Relaxed structures: P-62m CaP(10-10) on P31c Si3N4(10-10)

1 cell of CaP(10-10) on 1 of Si3N4(10-10), with [0001] along [0001]; the film is strained by +1.6% and −1.6% in the plane and +0.0% along its normal. The learned potential PET-MAD placed the film on the substrate, for up to three pairs of terminations. DFT then relaxed up to 6 Å on each side of the interface, with the rest of the substrate held and the rest of the film rigid, and the same atoms of each slab alone.

The interface (24 Ca, 48 N, 24 P and 36 Si atoms), relaxed in r2SCAN+rVV10:
132
Lattice="5.6136 0 0 0 7.7442 0 0 0 60.48" pbc="T T F"
Si 5.57 0.753 7.854
N 1.598 1.053 7.996
N 2.188 3.832 8.131
N 4.275 1.631 8.326
N 0.08 6.882 8.346
Si 2.639 2.337 8.478
N 2.951 6.314 8.703
Si 1.681 7.311 8.956
Si 2.659 4.718 9.446
Si 4.455 6.425 9.465
Si 4.406 1.581 10.144
N 4.346 4.861 10.141
N 2.893 2.305 10.295
N 0.167 2.429 10.633
N 1.585 7.73 10.626
N 4.462 7.704 10.639
N 1.467 4.974 10.759
Si 5.582 4.106 11.071
Si 1.6 1.611 11.157
Si 1.617 6.413 11.71
Si 4.442 7.4 12.312
N 0.223 6.506 12.731
N 3.018 6.502 12.708
N 5.298 3.872 12.803
N 1.53 1.687 12.878
N 4.337 1.158 13.184
Si 5.612 2.301 13.454
Si 5.612 5.221 13.838
Si 2.806 1.349 14.004
Si 2.806 6.173 14.388
N 1.53 5.03 14.658
N 2.491 0 15.039
N 4.337 5.559 14.963
N 0.218 2.664 15.14
N 3.025 2.628 15.161
Si 1.64 3.558 15.575
Si 4.447 2.557 16.153
Si 2.806 0.222 16.725
Si 4.447 5.501 16.696
N 4.337 1.028 16.969
N 1.644 3.872 17.274
N 4.45 3.872 17.274
N 0.218 6.324 17.295
N 3.025 6.324 17.253
N 1.53 1.028 17.579
Si 5.612 0.222 17.824
Si 1.64 5.501 17.852
Si 1.64 2.557 18.396
Si 4.447 3.558 18.974
N 0.218 2.628 19.387
N 3.025 2.664 19.408
N 5.298 0 19.51
N 1.53 5.559 19.585
N 4.337 5.03 19.89
Si 5.612 6.173 20.161
Si 5.612 1.349 20.545
Si 2.806 5.221 20.71
Si 2.806 2.301 21.094
N 1.53 1.158 21.365
N 4.329 1.675 21.65
N 2.503 3.889 21.765
N 0.227 6.514 21.844
N 3.036 6.499 21.862
Si 1.645 7.411 22.277
Si 4.456 6.441 22.858
Si 4.449 1.667 23.379
Si 2.812 4.15 23.462
N 4.339 4.963 23.761
N 0.219 2.547 23.887
N 3.023 2.482 23.913
N 4.462 0.02 23.951
N 1.634 7.737 23.967
Si 1.601 1.661 24.387
N 1.579 4.95 24.429
Si 0.01 4.136 24.631
Si 1.587 6.515 25.245
Si 4.527 7.45 25.649
N 1.511 1.7 26.102
N 5.268 3.852 26.263
N 0.208 6.586 26.262
N 4.406 1.248 26.379
N 2.927 6.963 26.363
Si 0.051 2.328 26.786
Si 2.838 1.057 26.91
Ca 4.184 5.098 27.69
Ca 1.221 7.007 28.486
P 2.552 1.832 28.937
P 0.333 1.957 28.961
P 3.048 5.898 30.592
P 5.281 5.876 30.602
Ca 4.22 0.799 30.915
Ca 1.412 3.623 30.854
Ca 1.393 7.119 32.724
P 0.26 2.047 32.975
P 2.546 2.048 32.972
Ca 4.195 4.551 33.04
Ca 4.203 0.682 34.973
P 0.251 5.932 35.118
P 2.539 5.928 35.117
Ca 1.395 3.274 35.273
P 3.083 2.057 37.319
P 5.32 2.062 37.319
Ca 4.202 4.802 37.32
Ca 1.395 7.399 37.318
Ca 1.394 3.274 39.365
P 0.252 5.933 39.521
P 2.54 5.929 39.52
Ca 4.201 0.682 39.667
Ca 4.203 4.554 41.575
P 0.251 2.06 41.72
P 2.539 2.056 41.72
Ca 1.395 7.146 41.875
Ca 4.202 0.93 43.923
Ca 1.395 3.527 43.92
P 3.083 5.929 43.921
P 5.32 5.934 43.921
Ca 1.394 7.146 45.967
P 0.252 2.061 46.123
P 2.54 2.057 46.123
Ca 4.201 4.554 46.269
Ca 4.203 0.682 48.177
P 0.251 5.932 48.322
P 2.539 5.928 48.322
Ca 1.395 3.286 48.465
Ca 4.203 4.842 50.521
Ca 1.395 7.431 50.458
P 3.076 2.081 50.593
P 5.328 2.084 50.594
Ca 1.395 3.47 52.46
P 0.286 5.969 52.646
P 2.498 5.969 52.645
Ca 4.203 0.368 52.687

The strained slab of P-62m CaP(10-10) alone (24 Ca and 24 P atoms), relaxed in r2SCAN+rVV10:
48
Lattice="5.6136 0 0 0 7.7442 0 0 0 38.4" pbc="T T F"
Ca 4.185 4.236 7.135
P 0.254 2.099 7.159
P 2.503 2.099 7.158
Ca 1.378 7.385 7.384
P 3.063 5.95 9.22
P 5.308 5.95 9.22
Ca 4.185 0.995 9.281
Ca 1.379 3.519 9.342
Ca 1.379 7.157 11.335
P 0.227 2.061 11.527
P 2.53 2.061 11.527
Ca 4.185 4.558 11.624
Ca 4.186 0.687 13.543
P 0.234 5.937 13.688
P 2.522 5.933 13.687
Ca 1.378 3.279 13.843
P 3.065 2.062 15.889
P 5.303 2.067 15.889
Ca 4.185 4.806 15.89
Ca 1.378 7.404 15.888
Ca 1.377 3.279 17.935
P 0.234 5.938 18.091
P 2.523 5.934 18.09
Ca 4.184 0.687 18.237
Ca 4.186 4.559 20.145
P 0.234 2.065 20.29
P 2.522 2.061 20.29
Ca 1.378 7.151 20.445
Ca 4.185 0.934 22.493
Ca 1.378 3.531 22.49
P 3.065 5.934 22.491
P 5.303 5.939 22.492
Ca 1.377 7.151 24.537
P 0.234 2.066 24.693
P 2.523 2.062 24.693
Ca 4.184 4.559 24.839
Ca 4.186 0.687 26.747
P 0.234 5.937 26.892
P 2.522 5.933 26.892
Ca 1.378 3.291 27.035
Ca 1.377 7.436 29.028
Ca 4.185 4.847 29.092
P 3.058 2.086 29.163
P 5.311 2.089 29.164
Ca 1.377 3.475 31.03
P 0.269 5.974 31.216
P 2.481 5.974 31.215
Ca 4.186 0.373 31.257

The interface (24 Ca, 48 N, 24 P and 36 Si atoms), relaxed in r2SCAN+rVV10:
132
Lattice="5.6136 0 0 0 7.7442 0 0 0 60.48" pbc="T T F"
N 0.843 6.242 7.458
N 1.518 1.291 7.642
N 2.784 3.973 8.04
Si 0.678 0.008 8.15
Si 1.839 5.329 8.341
Si 1.753 2.566 8.651
Si 4.159 3.574 9.309
N 0.137 2.799 9.546
N 5.445 0 9.692
N 3.015 2.407 9.848
N 1.544 5.553 10.015
N 4.273 5.07 10.213
Si 5.596 6.179 10.469
Si 5.58 1.431 10.737
Si 2.796 5.232 11.132
Si 2.785 2.238 11.498
N 1.443 1.181 11.711
N 4.348 1.651 11.998
N 2.494 3.848 12.102
N 0.181 6.541 12.157
N 2.994 6.516 12.251
Si 1.587 7.454 12.613
Si 4.447 6.429 13.198
Si 4.447 1.629 13.742
Si 2.806 4.094 13.77
N 4.337 4.9 14.015
N 1.644 0 14.32
N 4.45 0 14.32
N 0.218 2.452 14.341
N 3.025 2.452 14.299
N 1.53 4.9 14.625
Si 1.64 1.629 14.898
Si 5.612 4.094 14.869
Si 1.64 6.429 15.441
Si 4.447 7.431 16.019
N 0.218 6.5 16.433
N 3.025 6.536 16.454
N 1.53 1.687 16.631
N 5.298 3.872 16.555
N 4.337 1.158 16.936
Si 5.612 2.301 17.206
Si 5.612 5.221 17.59
Si 2.806 1.349 17.756
Si 2.806 6.173 18.14
N 1.53 5.03 18.41
N 4.337 5.559 18.716
N 2.491 0 18.791
N 3.025 2.628 18.913
N 0.218 2.664 18.893
Si 1.64 3.558 19.327
Si 4.447 2.557 19.905
Si 4.447 5.501 20.448
Si 2.806 0.222 20.477
N 4.337 1.028 20.721
N 1.644 3.872 21.026
N 4.45 3.872 21.026
N 0.218 6.324 21.047
N 3.025 6.324 21.005
N 1.53 1.028 21.332
Si 5.612 0.222 21.576
Si 1.64 5.501 21.605
Si 1.603 2.559 22.143
Si 4.441 3.576 22.719
N 0.166 2.602 23.127
N 2.981 2.742 23.143
N 1.6 5.558 23.338
N 5.293 7.717 23.272
N 4.41 5.017 23.67
Si 0.086 6.167 23.937
Si 5.52 1.339 24.309
Si 2.883 5.242 24.481
Si 2.723 2.38 24.796
N 1.468 1.218 25.045
N 4.192 1.685 25.42
N 2.509 3.919 25.563
N 0.441 6.506 25.615
N 3.218 6.521 25.582
Si 1.862 7.534 26.013
Si 4.664 6.448 26.593
Si 3.657 1.186 27.037
Si 2.903 4.011 27.254
N 4.374 4.977 27.522
N 4.766 0.067 27.652
N 3.021 2.46 27.945
Ca 0.904 1.422 28.676
P 1.617 5.184 28.683
P 5.319 4.287 28.854
Ca 3.732 6.704 29.349
Ca 3.515 3.252 30.861
P 2.461 0.637 31.208
Ca 0.794 6.031 31.25
P 4.732 0.674 31.255
Ca 0.787 1.867 33.198
P 1.954 4.476 33.276
P 5.236 4.48 33.29
Ca 3.596 6.981 33.518
Ca 3.598 3.101 35.37
P 1.934 0.603 35.515
P 5.259 0.607 35.516
Ca 0.79 5.692 35.67
Ca 0.79 2.073 37.716
P 2.477 4.475 37.717
P 4.715 4.48 37.717
Ca 3.597 7.22 37.718
Ca 0.789 5.692 39.762
P 1.935 0.604 39.918
P 5.26 0.607 39.919
Ca 3.596 3.1 40.064
Ca 3.598 6.973 41.972
P 1.934 4.475 42.117
P 5.259 4.479 42.118
Ca 0.79 1.82 42.273
P 2.477 0.603 44.319
P 4.715 0.608 44.319
Ca 3.597 3.348 44.32
Ca 0.79 5.945 44.318
Ca 0.789 1.82 46.365
P 1.935 4.476 46.52
P 5.26 4.479 46.521
Ca 3.596 6.972 46.666
Ca 3.598 3.101 48.575
P 1.934 0.603 48.719
P 5.259 0.607 48.72
Ca 0.79 5.705 48.863
Ca 0.789 2.105 50.856
Ca 3.597 7.26 50.919
P 2.47 4.499 50.991
P 4.723 4.503 50.991
Ca 0.789 5.888 52.858
P 1.893 0.643 53.043
P 5.294 0.643 53.044
Ca 3.598 2.786 53.084
